Relaxed structures: Pbam PbZrO3(100) on Im-3 IrP3(110)

1 cell of PbZrO3(100) on 2 of IrP3(110), with [001] along [001]; the film is strained by −2.1% and −3.9% in the plane and +3.0% along its normal. The learned potential PET-MAD placed the film on the substrate, for up to three pairs of terminations. DFT then relaxed up to 6 Å on each side of the interface, with the rest of the substrate held and the rest of the film rigid, and the same atoms of each slab alone.

The interface (32 Ir, 84 O, 96 P, 28 Pb and 28 Zr atoms), relaxed in r2SCAN+rVV10:
268
Lattice="4.63 6.5479 0 -9.2601 6.5479 0 0 0 60.48" pbc="T T F"
Ir -5.734 6.607 7.636
Ir 1.211 6.607 7.636
P -2.92 3.401 8.248
P -6.832 8.446 8.174
P 0.113 8.446 8.174
P -5.235 9.949 8.248
P -6.838 4.897 8.567
P 0.107 4.897 8.567
P -1.164 2.177 9.444
P -3.479 8.725 9.444
P -4.564 6.794 9.452
P 2.382 6.794 9.452
P -8.208 5.834 10.105
P -1.263 5.834 10.105
Ir 1.155 1.664 10.162
P -5.569 3.976 10.24
P 1.376 3.976 10.24
Ir -3.417 4.891 10.202
Ir -1.16 8.212 10.162
Ir -5.732 11.438 10.202
P -2.391 3.036 11.11
P -6.005 7.76 11.058
P 0.941 7.76 11.058
P -4.706 9.584 11.11
P -6.896 4.879 11.799
P 0.049 4.879 11.799
P 0.033 1.418 12.228
P -3.629 6.042 12.229
P 3.316 6.042 12.229
P -2.282 7.966 12.228
Ir -1.157 3.274 13.039
Ir -5.788 6.548 13.039
Ir 1.157 6.548 13.039
Ir -3.473 9.822 13.039
P -2.346 5.139 13.827
P -7.942 7.047 13.827
P -0.997 7.047 13.827
P -4.661 11.686 13.827
P -2.346 1.659 14.26
P -4.661 8.207 14.26
P 0.031 3.523 15.048
P -5.627 5.344 15.048
P 1.318 5.344 15.048
P -2.284 10.071 15.048
P -3.633 2.569 15.837
P -5.948 9.117 15.837
P -0.997 0.705 15.912
Ir 1.157 1.637 15.874
Ir -3.473 4.911 15.874
Ir 3.473 4.911 15.874
P -3.312 7.253 15.912
Ir -1.157 8.185 15.874
P -1.318 4.478 16.701
P -6.976 6.298 16.701
P -0.031 6.298 16.701
P -3.633 11.025 16.701
P -2.284 1.615 17.489
P -4.599 8.163 17.489
P 0.997 2.775 17.921
P -4.599 4.683 17.921
P 2.346 4.683 17.921
P -1.318 9.323 17.921
Ir -1.157 3.274 18.71
Ir -5.788 6.548 18.71
Ir 1.157 6.548 18.71
Ir -3.473 9.822 18.71
P -3.312 3.773 19.498
P -6.976 8.412 19.498
P -0.031 8.412 19.498
P -5.627 10.321 19.498
P -6.976 4.933 19.93
P -0.031 4.933 19.93
P -0.997 2.07 20.719
P -4.599 6.797 20.719
P 2.346 6.797 20.719
P -3.312 8.618 20.719
Ir 1.157 1.637 21.545
Ir -3.473 4.911 21.545
Ir 3.473 4.911 21.545
P -8.264 5.843 21.507
P -1.318 5.843 21.507
Ir -1.157 8.185 21.545
P -5.627 3.979 21.583
P 1.318 3.979 21.583
P -2.346 3.025 22.371
P -5.949 7.751 22.371
P 0.997 7.751 22.371
P -4.661 9.572 22.371
P -6.914 4.889 23.16
P 0.031 4.889 23.16
P 0.031 1.409 23.592
P -3.633 6.049 23.592
P 3.312 6.049 23.592
P -2.284 7.957 23.592
Ir -1.162 3.262 24.379
Ir -5.791 6.543 24.373
Ir 1.155 6.542 24.359
Ir -3.475 9.809 24.394
P -2.35 5.142 25.184
P -7.939 7.042 25.199
P -0.998 7.04 25.194
P -4.655 11.69 25.2
P -4.681 8.213 25.632
P 2.261 8.215 25.611
P -5.631 5.271 26.306
P 1.339 5.287 26.279
P 0.031 3.459 26.359
P -2.294 9.988 26.409
P -3.648 2.61 27.184
Ir -3.516 4.946 27.225
Ir 3.419 4.956 27.24
P -5.944 9.164 27.225
P -1.047 0.773 27.327
Ir 1.159 1.652 27.256
P -3.359 7.307 27.344
Ir -1.147 8.171 27.272
P -1.345 4.454 28
P -6.857 6.134 27.992
P 0.116 6.143 27.959
P -3.674 10.955 28.111
P -2.359 1.799 28.886
P -4.604 8.369 28.938
P -5.051 4.913 29.11
P 1.871 5.01 29.08
P 0.896 2.953 29.199
P -1.335 9.416 29.298
Ir -1.227 3.422 29.967
Ir -3.399 9.911 30.103
O -0.02 0.433 31.055
Pb -6.87 6.016 31.216
Zr 3.065 5.731 31.582
Zr 0.795 2.316 31.694
O 1.944 3.967 31.72
Pb -0.61 6.105 31.669
O -3.159 10.373 32.01
O -0.948 3.214 32.079
Pb -4.145 3.911 32.226
O 1.822 6.914 32.408
O -2.486 5.37 32.843
O -7.229 7.826 32.834
O -5.397 5.648 32.947
O -0.782 7.909 32.965
O -5.3 11.619 33.239
O 0.006 5.435 33.862
O -3.106 2.777 34.077
O -4.664 8.661 34.121
Zr -3.78 10.498 34.102
Zr 0.833 7.416 34.249
Zr -1.504 4.041 34.27
Zr -5.988 7.086 34.272
Pb -2.527 7.238 34.307
Pb -0.284 0.663 34.503
Pb 2.049 4.029 34.539
O -7.655 5.806 34.685
O 2.257 6.469 35.467
O -0.341 2.987 35.55
O -2.499 9.827 35.699
O -2.343 5.066 35.777
O -6.975 8.26 35.799
O -5.048 10.905 35.822
O -5.159 6.238 35.948
O -0.395 7.691 35.86
O -0.041 0.485 36.881
Pb -7.241 5.465 36.948
O 1.726 4.154 37.07
Pb -5.008 8.876 37.06
Zr -3.743 5.568 37.184
Zr -1.428 8.84 37.186
Zr 0.888 2.295 37.297
Zr 3.201 5.567 37.294
O -2.904 7.427 37.418
Pb -2.551 2.265 37.493
Pb -0.301 5.594 37.533
O -4.619 3.731 37.556
O -0.518 2.964 38.602
O 2.09 6.666 38.596
O -2.391 5.053 38.761
O -0.491 7.731 38.755
O -7.112 8.187 38.756
O -5.028 11.146 38.758
O -4.973 6.122 38.906
O -2.359 9.822 38.904
O -2.89 2.505 39.954
Pb -4.952 3.975 40.011
Pb -2.573 7.194 39.976
O 0.026 5.357 40.086
Zr -6.078 7.214 40.215
Zr -3.765 10.487 40.213
Zr -1.447 3.943 40.321
Zr 0.867 7.214 40.323
O -4.606 8.63 40.444
Pb -0.323 0.698 40.522
Pb 2.055 3.914 40.556
O -7.523 5.779 40.587
O -0.337 2.849 41.628
O 2.271 6.542 41.63
O -2.478 4.911 41.787
O -0.395 7.866 41.784
O -7.017 8.33 41.779
O -5.119 11.004 41.785
O -5.148 6.234 41.932
O -2.539 9.934 41.937
O 0.01 0.459 42.977
Pb -7.184 5.535 43.041
Pb -4.931 8.866 43.002
O 1.726 4.154 43.125
Zr -3.743 5.568 43.239
Zr -1.428 8.84 43.241
Zr 3.201 5.567 43.349
Zr 0.888 2.295 43.352
Pb -2.551 2.265 43.548
O -2.904 7.427 43.473
O -4.619 3.731 43.611
Pb -0.301 5.594 43.588
O -0.518 2.964 44.657
O 2.09 6.666 44.651
O -2.391 5.053 44.816
O -0.491 7.731 44.811
O -7.112 8.187 44.812
O -5.028 11.146 44.813
O -4.973 6.122 44.961
O -2.359 9.822 44.959
O -2.89 2.505 46.009
Pb -2.573 7.194 46.031
Pb -4.952 3.975 46.066
O 0.026 5.357 46.142
Zr -6.078 7.214 46.27
Zr -3.765 10.487 46.268
Zr -1.447 3.943 46.377
Zr 0.867 7.214 46.378
O -4.606 8.63 46.499
Pb -0.323 0.698 46.577
Pb 2.055 3.914 46.611
O -7.523 5.779 46.642
O -7.108 8.388 47.737
O -5.215 11.064 47.74
O -0.462 2.86 47.806
O -2.563 4.883 47.768
O 2.218 6.645 47.804
O -0.393 7.951 47.77
O -5.213 6.36 48.038
O -2.675 9.956 48.04
O 0.099 0.392 48.908
O -2.899 7.422 48.99
Pb -4.764 8.748 48.971
Pb -7.122 5.497 49.087
O 1.762 4.127 49.327
Zr -3.73 5.549 49.318
Zr -1.409 8.832 49.318
Zr 0.896 2.287 49.372
Pb -0.378 5.642 49.426
Zr 3.207 5.559 49.367
Pb -2.569 2.287 49.58
O -4.909 3.932 49.55
O -0.61 2.601 50.733
O -2.235 5.181 50.688
O 2.401 6.873 50.728
O -0.579 7.545 50.694
O -7.34 7.965 50.98
O -4.897 11.441 50.99
O -4.646 6.542 51.061
O -2.659 9.369 51.052
Pb -2.285 6.977 52.029
Pb -0.571 0.852 52.079
Zr -6.033 7.214 52.203
Zr -3.749 10.448 52.202
O -7.205 5.553 52.782
O -4.953 8.871 52.876

The strained slab of Pbam PbZrO3(100) alone (84 O, 28 Pb and 28 Zr atoms), relaxed in r2SCAN+rVV10:
140
Lattice="4.63 6.5479 0 -9.2601 6.5479 0 0 0 35.84" pbc="T T F"
O -0.303 0.593 6.819
O 1.961 3.902 7.094
Zr 0.787 2.204 7.576
Zr 3.17 5.577 7.574
Pb -7.096 5.394 7.673
Pb -0.469 5.62 7.881
Pb -4.455 3.578 8.486
O -7.344 7.647 8.722
O -4.675 11.43 8.725
O -0.445 2.963 8.803
O 2.039 6.485 8.797
O -2.399 5.109 8.925
O -0.635 7.599 8.926
O -5.256 5.793 8.979
O -2.222 10.09 8.979
O -3.222 2.662 10.19
O -0.035 5.313 10.244
Pb -2.529 7.079 10.166
Zr -6.029 7.055 10.33
O -4.812 8.695 10.283
Zr -3.666 10.386 10.327
Zr 0.8 7.248 10.446
Zr -1.567 3.883 10.456
Pb -0.303 0.593 10.702
Pb 2.038 3.858 10.712
O -7.579 5.739 10.851
O -0.499 2.787 11.805
O 2.191 6.586 11.794
O -7.144 8.301 11.786
O -5.215 11.02 11.791
O -2.446 5.025 11.896
O -0.562 7.687 11.897
O -5.167 6.368 12.089
O -2.737 9.8 12.089
O 0.015 0.369 13.112
Pb -4.957 8.798 13.097
O 1.677 4.104 13.215
Pb -7.243 5.499 13.17
Zr -3.791 5.518 13.33
Zr -1.477 8.79 13.332
Zr 0.84 2.244 13.442
Zr 3.152 5.516 13.439
Pb -2.599 2.215 13.638
O -2.952 7.376 13.564
O -4.668 3.681 13.701
Pb -0.349 5.543 13.678
O -0.567 2.914 14.748
O 2.041 6.615 14.741
O -2.44 5.003 14.906
O -0.54 7.681 14.901
O -7.16 8.136 14.902
O -5.076 11.095 14.903
O -2.408 9.772 15.05
O -5.021 6.071 15.051
O -2.938 2.455 16.099
Pb -2.622 7.143 16.122
Pb -5.001 3.924 16.156
O -0.023 5.306 16.232
Zr -6.126 7.163 16.36
Zr -3.814 10.436 16.358
Zr -1.496 3.893 16.467
Zr 0.818 7.164 16.468
O -4.655 8.58 16.589
Pb -0.371 0.647 16.667
Pb 2.007 3.864 16.701
O -7.572 5.729 16.732
O -0.385 2.799 17.773
O 2.223 6.492 17.775
O -2.527 4.86 17.932
O -0.444 7.815 17.929
O -7.065 8.28 17.924
O -5.168 10.953 17.93
O -5.197 6.184 18.077
O -2.588 9.883 18.082
O -0.039 0.409 19.122
Pb -4.98 8.816 19.147
Pb -7.233 5.484 19.186
O 1.677 4.104 19.27
Zr -3.791 5.518 19.385
Zr -1.477 8.79 19.387
Zr 0.84 2.244 19.497
Zr 3.152 5.516 19.494
O -2.952 7.376 19.619
Pb -2.599 2.215 19.693
Pb -0.349 5.543 19.733
O -4.668 3.681 19.756
O -0.567 2.914 20.803
O 2.041 6.615 20.797
O -2.44 5.003 20.961
O -0.54 7.681 20.956
O -7.16 8.136 20.957
O -5.076 11.095 20.958
O -5.021 6.071 21.106
O -2.408 9.772 21.105
O -2.938 2.455 22.154
Pb -5.001 3.924 22.211
Pb -2.622 7.143 22.177
O -0.023 5.306 22.287
Zr -6.126 7.163 22.415
Zr -3.814 10.436 22.413
Zr -1.496 3.893 22.522
Zr 0.818 7.164 22.523
O -4.655 8.58 22.644
Pb -0.371 0.647 22.722
Pb 2.007 3.864 22.756
O -7.572 5.729 22.787
O -2.611 4.833 23.914
O 2.169 6.595 23.949
O -0.441 7.901 23.915
O -7.157 8.338 23.882
O -5.263 11.013 23.885
O -0.511 2.809 23.951
O -5.262 6.31 24.183
O -2.724 9.906 24.186
O 0.05 0.342 25.053
O -2.948 7.371 25.135
Pb -4.813 8.697 25.116
Pb -7.171 5.447 25.232
Zr 0.847 2.236 25.518
O 1.713 4.076 25.472
Zr -3.778 5.498 25.463
Zr 3.158 5.508 25.513
Zr -1.458 8.781 25.463
Pb -0.427 5.592 25.571
Pb -2.618 2.236 25.725
O -4.957 3.882 25.695
O -2.283 5.131 26.834
O -0.628 7.494 26.839
O -0.658 2.55 26.878
O 2.353 6.822 26.873
O -7.389 7.915 27.125
O -4.946 11.391 27.135
O -4.694 6.492 27.206
O -2.708 9.319 27.197
Pb -0.619 0.802 28.224
Pb -2.333 6.927 28.174
Zr -6.081 7.164 28.348
Zr -3.798 10.397 28.347
O -7.253 5.503 28.927
O -5.002 8.821 29.022

The interface (32 Ir, 84 O, 96 P, 28 Pb and 28 Zr atoms), relaxed in r2SCAN+rVV10:
268
Lattice="4.63 6.5479 0 -9.2601 6.5479 0 0 0 60.48" pbc="T T F"
Ir -5.734 6.607 7.338
Ir 1.211 6.607 7.338
P -6.832 8.446 7.877
P 0.113 8.446 7.877
P -2.92 3.401 7.951
P -5.235 9.949 7.951
P -6.838 4.897 8.269
P 0.107 4.897 8.269
P -1.164 2.177 9.146
P -3.479 8.725 9.146
P -4.564 6.794 9.154
P 2.382 6.794 9.154
P -8.208 5.834 9.807
P -1.263 5.834 9.807
Ir 1.155 1.664 9.864
P -5.569 3.976 9.943
P 1.376 3.976 9.943
Ir -3.417 4.891 9.904
Ir -1.16 8.212 9.864
Ir -5.732 11.438 9.904
P -2.391 3.036 10.812
P -6.005 7.76 10.761
P 0.941 7.76 10.761
P -4.706 9.584 10.812
P -6.896 4.879 11.501
P 0.049 4.879 11.501
P 0.033 1.418 11.93
P -3.629 6.042 11.932
P 3.316 6.042 11.932
P -2.282 7.966 11.93
Ir -1.157 3.274 12.741
Ir -5.788 6.548 12.741
Ir 1.157 6.548 12.741
Ir -3.473 9.822 12.741
P -2.346 5.139 13.53
P -7.942 7.047 13.53
P -0.997 7.047 13.53
P -4.661 11.686 13.53
P -2.346 1.659 13.962
P -4.661 8.207 13.962
P 0.031 3.523 14.75
P -5.627 5.344 14.75
P 1.318 5.344 14.75
P -2.284 10.071 14.75
P -3.633 2.569 15.539
P -5.948 9.117 15.539
P -0.997 0.705 15.614
Ir 1.157 1.637 15.577
Ir -3.473 4.911 15.577
Ir 3.473 4.911 15.577
P -3.312 7.253 15.614
Ir -1.157 8.185 15.577
P -1.318 4.478 16.403
P -6.976 6.298 16.403
P -0.031 6.298 16.403
P -3.633 11.025 16.403
P -2.284 1.615 17.191
P -4.599 8.163 17.191
P 0.997 2.775 17.623
P -4.599 4.683 17.623
P 2.346 4.683 17.623
P -1.318 9.323 17.623
Ir -1.157 3.274 18.412
Ir -5.788 6.548 18.412
Ir 1.157 6.548 18.412
Ir -3.473 9.822 18.412
P -3.312 3.773 19.2
P -6.976 8.412 19.2
P -0.031 8.412 19.2
P -5.627 10.321 19.2
P -6.976 4.933 19.633
P -0.031 4.933 19.633
P -0.997 2.07 20.421
P -4.599 6.797 20.421
P 2.346 6.797 20.421
P -3.312 8.618 20.421
Ir 1.157 1.637 21.247
Ir -3.473 4.911 21.247
Ir 3.473 4.911 21.247
P -8.264 5.843 21.21
P -1.318 5.843 21.21
Ir -1.157 8.185 21.247
P -5.627 3.979 21.285
P 1.318 3.979 21.285
P -2.346 3.025 22.074
P -5.949 7.751 22.074
P 0.997 7.751 22.074
P -4.661 9.572 22.074
P -6.914 4.889 22.862
P 0.031 4.889 22.862
P 0.031 1.409 23.294
P -3.633 6.049 23.294
P 3.312 6.049 23.294
P -2.284 7.957 23.294
Ir -1.16 3.265 24.091
Ir -5.788 6.548 24.07
Ir 1.153 6.542 24.064
Ir -3.471 9.812 24.08
P -2.349 5.144 24.902
P -7.943 7.045 24.903
P -0.995 7.041 24.893
P -4.663 11.691 24.885
P -4.685 8.223 25.328
P 2.272 8.212 25.308
P -5.613 5.299 26.004
P 1.326 5.292 26.006
P 0.037 3.457 26.094
P -2.263 10.003 26.056
P -3.625 2.624 26.88
Ir 3.418 4.957 26.916
P -5.958 9.175 26.915
P -1.035 0.752 27.009
Ir -3.507 4.978 26.953
P -3.351 7.339 27.044
Ir -8.086 8.182 26.99
Ir -1.125 8.186 26.956
P -1.33 4.509 27.711
P -6.858 6.141 27.671
P 0.143 6.171 27.69
P -3.671 10.983 27.653
P -2.328 1.768 28.548
P -4.591 8.44 28.605
P -5.12 4.939 28.871
P 1.87 4.988 28.902
P 0.942 2.908 29.021
P -1.234 9.416 28.955
Ir -1.19 3.384 29.577
Ir -3.297 10.021 29.629
O -4.094 6.419 31.441
O -2.611 10.188 31.46
Zr -5.532 5.016 31.758
Zr -3.205 8.129 31.923
Pb 0.744 8.133 31.907
Pb -1.774 4.8 32.012
O -4.423 3.695 32.594
O -1.58 7.374 32.633
Pb 1.102 3.076 32.737
O -1.959 2.669 32.888
O 0.136 5.167 33.138
O 0.149 0.419 33.195
O 2.985 4.305 33.152
O -6.309 5.841 33.296
O -4.197 8.618 33.466
Pb 2.891 6.377 34.088
O -2.34 5.108 34.175
O 0.516 8.014 34.259
Zr -7.78 6.59 34.558
O -7.064 8.533 34.613
Zr -5.43 9.807 34.647
Zr -2.98 3.171 34.655
Zr -0.695 6.393 34.651
Pb -1.863 9.735 34.832
Pb -4.284 6.484 34.985
O -3.854 11.154 34.974
O -4.449 4.011 35.834
O -2.003 7.491 35.816
O 0.172 0.435 36.203
O -1.879 2.616 36.172
O 2.955 4.385 36.197
O 0.17 5.6 36.231
O -6.439 6.084 36.261
O -4.604 8.687 36.28
O -2.116 9.895 37.229
Pb -4.255 11.459 37.32
O -3.936 6.273 37.45
Pb -6.503 8.068 37.538
Zr -0.78 1.589 37.564
Zr 1.533 4.861 37.566
Zr -5.411 4.864 37.677
Zr -3.096 8.134 37.674
O 0.692 2.999 37.798
Pb -1.904 4.842 37.913
O 2.41 6.698 37.936
Pb 0.339 8.16 37.873
O -4.311 3.761 38.982
O -1.69 7.454 38.976
O -1.716 2.691 39.141
O 0.175 5.375 39.136
O -6.449 5.833 39.136
O -4.354 8.784 39.138
O 0.151 0.614 39.285
O 2.769 4.311 39.284
O 0.677 7.92 40.334
Pb 0.362 3.233 40.356
Pb 2.75 6.465 40.391
O -2.236 5.071 40.466
Zr -7.711 6.484 40.595
Zr -5.396 9.755 40.593
Zr -3.078 3.212 40.701
Zr -0.765 6.484 40.703
O -6.866 8.343 40.824
Pb -4.272 6.504 40.936
Pb -1.882 9.738 40.902
O -3.951 11.191 40.967
O -4.479 3.894 42.008
O -1.867 7.584 42.01
O -1.822 2.562 42.166
O 0.27 5.511 42.164
O -6.345 5.971 42.159
O -4.457 8.651 42.165
O 0.316 0.486 42.312
O 2.934 4.179 42.317
Pb -6.535 8.116 43.382
O -2.218 9.972 43.357
Pb -4.295 11.429 43.421
O -3.936 6.273 43.505
Zr -0.78 1.589 43.619
Zr 1.533 4.861 43.621
Zr -5.411 4.864 43.732
Zr -3.096 8.134 43.729
O 0.692 2.999 43.853
Pb 0.339 8.16 43.928
Pb -1.904 4.842 43.968
O 2.41 6.698 43.991
O -4.311 3.761 45.038
O -1.69 7.454 45.031
O -1.716 2.691 45.196
O 0.175 5.375 45.191
O -6.449 5.833 45.191
O -4.354 8.784 45.193
O 0.151 0.614 45.341
O 2.769 4.311 45.339
Pb 0.362 3.233 46.411
Pb 2.75 6.465 46.446
O 0.677 7.92 46.389
O -2.236 5.071 46.522
Zr -7.711 6.484 46.65
Zr -5.396 9.755 46.648
Zr -3.078 3.212 46.757
Zr -0.765 6.484 46.758
O -6.866 8.343 46.879
Pb -4.272 6.504 46.991
Pb -1.882 9.738 46.957
O -3.951 11.191 47.022
O -1.818 7.608 48.05
O -4.487 3.832 48.051
O -1.78 2.554 48.212
O 0.289 5.476 48.208
O -6.327 5.943 48.153
O -4.426 8.63 48.152
O -8.886 7.059 48.417
O -6.328 10.665 48.423
Pb -6.492 8.086 49.356
O -2.226 9.974 49.352
Pb -4.273 11.421 49.427
O -3.951 6.282 49.495
Zr -0.797 1.652 49.681
Zr 1.463 4.851 49.678
Zr -5.369 4.811 49.782
Zr -3.034 8.109 49.779
O 0.79 2.928 50.006
O 2.589 6.567 50.109
Pb 0.277 8.203 50.153
Pb -2.024 4.912 50.362
O -4.23 3.753 50.965
O -1.658 7.396 50.967
O -6.544 5.763 51.175
O -4.329 8.9 51.171
O -1.599 2.635 51.322
O 0.278 5.28 51.324
O 0.186 0.615 51.647
O 2.77 4.265 51.651
Pb 0.262 3.301 52.397
Pb 2.665 6.505 52.355
Zr -7.596 6.383 52.626
Zr -5.259 9.681 52.628
O -6.534 8.104 53.2
O -4.098 11.293 53.292

The strained slab of Pbam PbZrO3(100) alone (84 O, 28 Pb and 28 Zr atoms), relaxed in r2SCAN+rVV10:
140
Lattice="4.63 6.5479 0 -9.2601 6.5479 0 0 0 35.84" pbc="T T F"
O -4.374 6.556 6.842
O -2.163 9.883 6.845
Zr -5.638 4.99 7.429
Zr -3.216 8.187 7.482
Pb -1.858 4.734 7.726
Pb 0.589 8.277 7.684
O -4.345 3.88 8.349
O -1.758 7.257 8.343
Pb 1.127 3.143 8.449
O -2.061 2.574 8.672
O 0.105 0.453 8.933
O 2.937 4.41 8.904
O 0.091 5.136 8.88
O -6.429 5.75 8.974
O -4.21 8.761 9.018
Pb 2.858 6.493 9.858
O 0.351 8.077 9.922
O -2.348 5.069 9.992
O -7.063 8.556 10.246
Zr -7.802 6.613 10.269
Zr -5.425 9.849 10.32
Zr -3.039 3.193 10.404
Zr -0.75 6.372 10.357
Pb -1.914 9.731 10.538
Pb -4.295 6.525 10.675
O -3.883 11.185 10.712
O -2.05 7.496 11.537
O -4.526 4.025 11.562
O 0.149 0.466 11.908
O -1.958 2.596 11.917
O 2.932 4.342 11.939
O 0.155 5.641 11.948
O -4.612 8.681 11.936
O -6.446 6.133 11.957
O -2.174 9.927 12.954
Pb -4.292 11.477 13.043
O -3.966 6.289 13.16
Pb -6.518 8.107 13.233
Zr -0.81 1.605 13.275
Zr 1.503 4.878 13.277
Zr -5.44 4.88 13.387
Zr -3.126 8.15 13.384
O 0.662 3.016 13.509
Pb -1.933 4.858 13.624
O 2.38 6.714 13.647
Pb 0.309 8.176 13.583
O -4.34 3.777 14.693
O -1.72 7.47 14.687
O 0.145 5.391 14.846
O -6.478 5.849 14.847
O -4.384 8.8 14.848
O -1.746 2.707 14.851
O 0.121 0.63 14.996
O 2.739 4.327 14.995
O 0.648 7.936 16.044
Pb 0.332 3.25 16.067
Pb 2.721 6.481 16.101
O -2.266 5.087 16.177
Zr -7.741 6.5 16.305
Zr -5.426 9.771 16.303
Zr -3.108 3.228 16.412
Zr -0.795 6.5 16.414
O -6.896 8.359 16.534
Pb -4.302 6.52 16.646
Pb -1.912 9.754 16.613
O -3.981 11.207 16.677
O -4.509 3.91 17.718
O -1.896 7.6 17.72
O -1.852 2.578 17.877
O 0.24 5.527 17.875
O -6.375 5.987 17.869
O -4.487 8.667 17.875
O 0.286 0.502 18.022
O 2.904 4.195 18.027
Pb -6.565 8.132 19.092
O -2.248 9.988 19.068
Pb -4.325 11.445 19.131
O -3.966 6.289 19.215
Zr -0.81 1.605 19.33
Zr 1.503 4.878 19.332
Zr -5.44 4.88 19.442
Zr -3.126 8.15 19.439
O 0.662 3.016 19.564
Pb 0.309 8.176 19.638
Pb -1.933 4.858 19.679
O 2.38 6.714 19.702
O -4.34 3.777 20.748
O -1.72 7.47 20.742
O -1.746 2.707 20.906
O 0.145 5.391 20.901
O -6.478 5.849 20.902
O -4.384 8.8 20.904
O 2.739 4.327 21.05
O 0.121 0.63 21.051
Pb 0.332 3.25 22.122
O 0.648 7.936 22.099
O -2.266 5.087 22.232
Pb 2.721 6.481 22.156
Zr -7.741 6.5 22.36
Zr -5.426 9.771 22.358
Zr -3.108 3.228 22.467
Zr -0.795 6.5 22.469
O -6.896 8.359 22.589
Pb -4.302 6.52 22.701
Pb -1.912 9.754 22.668
O -3.981 11.207 22.732
O -4.516 3.848 23.761
O -1.848 7.624 23.76
O -1.81 2.57 23.922
O 0.259 5.492 23.919
O -6.357 5.959 23.863
O -4.455 8.646 23.863
O 0.345 0.527 24.128
O 2.903 4.133 24.134
Pb -6.522 8.102 25.067
O -2.256 9.99 25.063
Pb -4.303 11.437 25.138
O -3.981 6.298 25.205
Zr -0.827 1.668 25.392
Zr 1.433 4.867 25.389
Zr -5.399 4.827 25.492
Zr -3.064 8.126 25.489
O 0.761 2.944 25.716
O 2.559 6.583 25.82
Pb 0.247 8.219 25.864
Pb -2.054 4.928 26.072
O -4.26 3.769 26.676
O -1.688 7.412 26.678
O -6.574 5.779 26.885
O -4.358 8.916 26.881
O -1.629 2.651 27.032
O 0.248 5.296 27.034
O 0.156 0.631 27.358
O 2.74 4.281 27.362
Pb 0.232 3.317 28.108
Pb 2.635 6.521 28.066
Zr -7.626 6.399 28.337
Zr -5.289 9.697 28.338
O -6.564 8.12 28.91
O -4.128 11.309 29.003
